Relaxed structures: P-3m1 PtTe2(0001) on C2/c LaNbO4(22-1)

4 cells of PtTe2(0001) on 1 of LaNbO4(22-1), with [1-100] along [1-10]; the film is strained by −0.9% and −4.5% in the plane and +4.9% along its normal. The learned potential PET-MAD placed the film on the substrate, for up to three pairs of terminations. DFT then relaxed up to 6 Å on each side of the interface, with the rest of the substrate held and the rest of the film rigid, and the same atoms of each slab alone.

The interface (12 La, 12 Nb, 48 O, 12 Pt and 24 Te atoms), relaxed in r2SCAN+rVV10:
108
Lattice="6.8024 0 0 -0.2877 7.8739 0 0 0 48" pbc="T T F"
O 1.873 7.774 6.804
O 0.297 2.491 7.717
O 4.849 0.397 7.886
O 4.539 3.755 8.038
Nb 5.467 2.11 8.412
La 2.167 3.86 8.497
La 5.449 6.08 8.533
Nb 2.239 7.867 8.496
O 3.094 6.147 8.895
O 2.919 1.815 9.173
O 0.496 7.464 9.195
O 0.176 4.456 9.796
O 5.694 1.825 10.238
O 2.733 4.317 10.826
O 5.033 6.434 10.78
O 2.504 7.765 11.16
Nb 3.298 6.074 11.405
La 0.306 0.206 11.493
La 3.699 2.14 11.591
Nb 0.369 4.144 11.627
O 1.194 2.456 12.009
O 5.445 3.862 12.23
O 0.948 5.864 12.21
O 5.133 0.619 12.923
O 3.536 5.842 13.222
O 0.923 0.578 13.929
O 3.213 2.645 13.912
O 0.655 4.026 14.154
Nb 1.478 2.327 14.48
La 4.968 4.301 14.583
La 1.587 6.273 14.642
Nb 5.365 0.374 14.745
O 5.901 6.549 15.072
O 3.631 0.056 15.313
O 5.92 2.123 15.296
O 3.02 4.733 16.003
O 1.71 2.082 16.302
O 5.612 4.692 17.01
O 1.099 6.758 16.993
O 5.631 0.266 17.234
Nb 6.166 6.441 17.561
La 3.142 0.541 17.663
La 6.564 2.513 17.722
Nb 3.252 4.487 17.825
O 4.075 2.789 18.152
O 1.517 4.17 18.393
O 3.806 6.236 18.376
O 1.194 0.972 19.084
O 6.399 6.195 19.383
O 3.78 0.958 20.118
O 6.094 2.931 20.097
O 3.54 4.364 20.306
Nb 4.364 2.681 20.701
La 1.047 4.656 20.711
La 4.436 6.635 20.814
Nb 1.44 0.748 20.905
O 1.947 6.922 21.196
O 6.511 0.405 21.527
O 2.009 2.49 21.482
O 5.825 4.994 22.023
O 4.556 2.39 22.54
O 1.797 4.987 23.098
O 3.951 7.218 23.172
O 1.696 0.666 23.425
La 6.11 0.765 23.831
Nb 6.07 4.73 23.843
Nb 2.193 6.789 23.757
La 2.581 2.96 23.872
O 0.154 3.063 24.194
O -0.068 6.433 24.349
O 4.421 4.471 24.548
O 2.47 6.737 25.506
Te 4.775 2.571 27.123
Te 1.429 0.741 27.156
Te 1.284 4.604 27.151
Te 4.66 6.627 27.155
Pt 3.568 4.594 28.539
Pt 3.718 0.644 28.613
Pt 0.241 2.632 28.615
Pt 0.103 6.575 28.589
Te 5.994 0.616 29.994
Te 2.51 2.618 29.975
Te 5.826 4.59 29.972
Te 2.39 6.512 29.985
Te 1.385 0.558 32.688
Te 4.714 2.527 32.688
Te 1.241 4.495 32.688
Te 4.57 6.464 32.688
Pt 3.657 0.536 34.116
Pt 0.184 2.504 34.116
Pt 3.513 4.472 34.116
Pt 0.04 6.441 34.116
Te 5.928 0.515 35.544
Te 2.455 2.483 35.544
Te 5.784 4.452 35.544
Te 2.311 6.42 35.544
Te 1.398 0.437 38.311
Te 4.727 2.405 38.311
Te 1.254 4.374 38.311
Te 4.583 6.342 38.311
Pt 3.672 0.409 39.734
Pt 0.199 2.378 39.734
Pt 3.528 4.346 39.734
Pt 0.055 6.315 39.734
Te 5.944 0.381 41.18
Te 2.47 2.349 41.18
Te 5.8 4.318 41.18
Te 2.327 6.286 41.18

The slab of C2/c LaNbO4(22-1) alone (12 La, 12 Nb and 48 O atoms), relaxed in r2SCAN+rVV10:
72
Lattice="6.8024 0 0 -0.2877 7.8739 0 0 0 32" pbc="T T F"
O 1.873 7.774 6.652
O 0.297 2.491 7.566
O 4.849 0.397 7.735
O 4.539 3.755 7.886
Nb 5.467 2.11 8.26
La 2.167 3.86 8.346
Nb 2.239 7.867 8.345
La 5.449 6.08 8.381
O 3.094 6.147 8.743
O 2.919 1.815 9.021
O 0.496 7.464 9.044
O 0.176 4.456 9.644
O 5.694 1.825 10.086
O 5.033 6.434 10.629
O 2.733 4.317 10.675
O 2.504 7.765 11.008
La 0.306 0.206 11.341
Nb 3.298 6.074 11.253
La 3.699 2.14 11.44
Nb 0.369 4.144 11.476
O 1.194 2.456 11.857
O 5.445 3.862 12.078
O 0.948 5.864 12.058
O 5.133 0.619 12.771
O 3.536 5.842 13.07
O 0.923 0.578 13.778
O 3.213 2.645 13.761
O 0.655 4.026 14.002
Nb 1.478 2.327 14.329
La 4.968 4.301 14.431
La 1.587 6.273 14.49
Nb 5.365 0.374 14.593
O 5.901 6.549 14.92
O 5.92 2.123 15.144
O 3.631 0.056 15.161
O 3.02 4.733 15.852
O 1.71 2.082 16.151
O 1.099 6.758 16.841
O 5.612 4.692 16.858
O 5.631 0.266 17.082
Nb 6.166 6.441 17.409
La 3.142 0.541 17.512
La 6.564 2.513 17.571
Nb 3.252 4.487 17.673
O 4.075 2.789 18
O 1.517 4.17 18.241
O 3.806 6.236 18.224
O 1.194 0.972 18.932
O 6.399 6.195 19.231
O 6.097 2.935 19.941
O 3.781 0.951 19.959
O 3.537 4.359 20.157
Nb 4.366 2.675 20.534
La 1.036 4.665 20.574
Nb 1.45 0.735 20.745
La 4.426 6.613 20.669
O 1.947 6.912 20.989
O 2.012 2.49 21.323
O 6.511 0.389 21.355
O 5.826 4.977 21.924
O 4.574 2.368 22.37
O 1.791 4.992 22.984
O 3.947 7.224 22.997
O 1.672 0.669 23.26
La 6.106 0.732 23.624
La 2.576 2.965 23.667
Nb 2.197 6.806 23.685
Nb 6.059 4.708 23.753
O 0.172 3.061 24.154
O -0.102 6.416 24.271
O 4.418 4.361 24.443
O 2.538 6.868 25.375

The strained slab of P-3m1 PtTe2(0001) alone (12 Pt and 24 Te atoms), relaxed in r2SCAN+rVV10:
36
Lattice="6.8024 0 0 -0.2877 7.8739 0 0 0 28" pbc="T T F"
Te 1.501 0.758 6.968
Te 4.83 2.727 6.967
Te 1.357 4.695 6.968
Te 4.686 6.663 6.967
Pt 3.77 0.731 8.405
Pt 0.297 2.7 8.406
Pt 3.627 4.668 8.405
Pt 0.153 6.637 8.406
Te 6.043 0.705 9.801
Te 2.57 2.674 9.8
Te 5.899 4.642 9.801
Te 2.426 6.61 9.8
Te 1.495 0.623 12.574
Te 4.824 2.591 12.574
Te 1.351 4.56 12.574
Te 4.681 6.528 12.574
Pt 3.768 0.6 14.002
Pt 0.295 2.568 14.002
Pt 3.624 4.537 14.002
Pt 0.151 6.505 14.002
Te 6.039 0.579 15.43
Te 2.566 2.547 15.43
Te 5.895 4.516 15.43
Te 2.422 6.484 15.43
Te 1.508 0.501 18.197
Te 4.838 2.47 18.197
Te 1.365 4.438 18.197
Te 4.694 6.407 18.197
Pt 3.783 0.473 19.62
Pt 0.309 2.442 19.62
Pt 3.639 4.41 19.62
Pt 0.166 6.379 19.62
Te 6.054 0.445 21.066
Te 2.581 2.414 21.066
Te 5.911 4.382 21.066
Te 2.437 6.351 21.066
